Relaxed structures from a DFT study of gaseous Ni(dmap)2; name: bis(1-dimethylamino-2-propoxo)nickel

They can include metastable forms and fragments. An ion may have rearranged or come apart. Learned potentials proposed many of the starting structures.

The neutral form of Ni(dmap)2 (10 C, 24 H, 2 N, 1 Ni and 2 O atoms, singlet), relaxed in ωB97X-D3(BJ):
39
pbc="F F F"
Ni 0.033 -0.054 0.028
O -1.41 -1.11 -0.411
C -2.494 -0.912 0.443
C -3.427 -2.12 0.432
C -1.937 -0.647 1.841
N -0.838 0.343 1.723
C 0.087 0.257 2.864
C -1.356 1.719 1.615
H -3.093 -0.024 0.133
H -3.791 -2.295 -0.592
H -2.881 -3.021 0.757
H -4.299 -1.974 1.091
H -2.695 -0.299 2.569
H -1.494 -1.582 2.215
H 0.492 -0.762 2.926
H 0.916 0.954 2.694
H -0.439 0.498 3.806
H -2.051 1.79 0.769
H -0.507 2.392 1.44
H -1.885 2.008 2.543
O 1.453 1.039 0.448
C 2.236 1.341 -0.666
C 3.643 1.762 -0.247
C 2.263 0.104 -1.56
N 0.875 -0.404 -1.691
C 0.857 -1.832 -2.045
C 0.11 0.358 -2.695
H 1.796 2.184 -1.25
H 4.128 0.947 0.315
H 4.271 2.021 -1.115
H 3.584 2.64 0.414
H 2.707 0.279 -2.558
H 2.848 -0.675 -1.047
H 1.333 -1.992 -3.029
H -0.185 -2.175 -2.058
H 1.404 -2.401 -1.281
H 0.124 1.426 -2.441
H -0.927 0.001 -2.681
H 0.547 0.22 -3.701

The cation of Ni(dmap)2 (10 C, 24 H, 2 N, 1 Ni and 2 O atoms, charge +1, doublet), relaxed in ωB97X-D3(BJ):
39
pbc="F F F"
Ni 0 -0.013 -0.005
O -0.249 -0.878 1.488
C -1.598 -1.16 1.849
C -1.739 -1.186 3.362
C -2.451 -0.092 1.186
N -1.924 0.126 -0.193
C -2.365 1.438 -0.718
C -2.351 -0.95 -1.119
H -1.858 -2.157 1.448
H -1.08 -1.956 3.788
H -1.462 -0.211 3.792
H -2.775 -1.419 3.653
H -3.524 -0.342 1.146
H -2.332 0.854 1.734
H -1.998 2.237 -0.061
H -1.955 1.579 -1.724
H -3.466 1.469 -0.75
H -2.029 -1.927 -0.737
H -1.891 -0.773 -2.099
H -3.449 -0.944 -1.218
O 0.241 0.672 -1.591
C 1.583 0.733 -2.065
C 1.759 1.934 -2.981
C 2.472 0.784 -0.834
N 1.924 -0.175 0.168
C 2.416 0.15 1.525
C 2.275 -1.577 -0.166
H 1.784 -0.189 -2.641
H 1.54 2.867 -2.44
H 2.789 1.981 -3.367
H 1.075 1.857 -3.838
H 3.53 0.554 -1.04
H 2.412 1.788 -0.39
H 3.517 0.089 1.54
H 1.99 -0.559 2.243
H 2.106 1.169 1.793
H 1.913 -1.827 -1.171
H 1.801 -2.242 0.567
H 3.368 -1.706 -0.131

The anion of Ni(dmap)2 (10 C, 24 H, 2 N, 1 Ni and 2 O atoms, charge -1, doublet), relaxed in ωB97X-D3(BJ):
39
pbc="F F F"
Ni 0.017 -0.029 0.015
O -1.622 -1.123 -0.428
C -2.61 -0.934 0.497
C -3.575 -2.131 0.567
C -2.017 -0.689 1.905
N -0.977 0.34 1.866
C -0.031 0.259 2.967
C -1.511 1.69 1.746
H -3.251 -0.039 0.26
H -4.027 -2.293 -0.425
H -3.014 -3.044 0.834
H -4.387 -1.981 1.305
H -2.806 -0.433 2.651
H -1.534 -1.627 2.223
H 0.384 -0.758 3.015
H 0.8 0.951 2.766
H -0.505 0.502 3.946
H -2.181 1.75 0.878
H -0.674 2.384 1.584
H -2.077 1.99 2.658
O 1.575 1.199 0.389
C 2.342 1.381 -0.728
C 3.789 1.773 -0.381
C 2.367 0.104 -1.6
N 1.013 -0.4 -1.835
C 0.963 -1.817 -2.156
C 0.276 0.376 -2.823
H 1.95 2.209 -1.383
H 4.249 0.981 0.236
H 4.414 1.936 -1.28
H 3.783 2.7 0.215
H 2.905 0.267 -2.564
H 2.907 -0.67 -1.031
H 1.426 -2.039 -3.145
H -0.089 -2.141 -2.149
H 1.495 -2.385 -1.379
H 0.277 1.437 -2.538
H -0.766 0.025 -2.838
H 0.722 0.277 -3.839
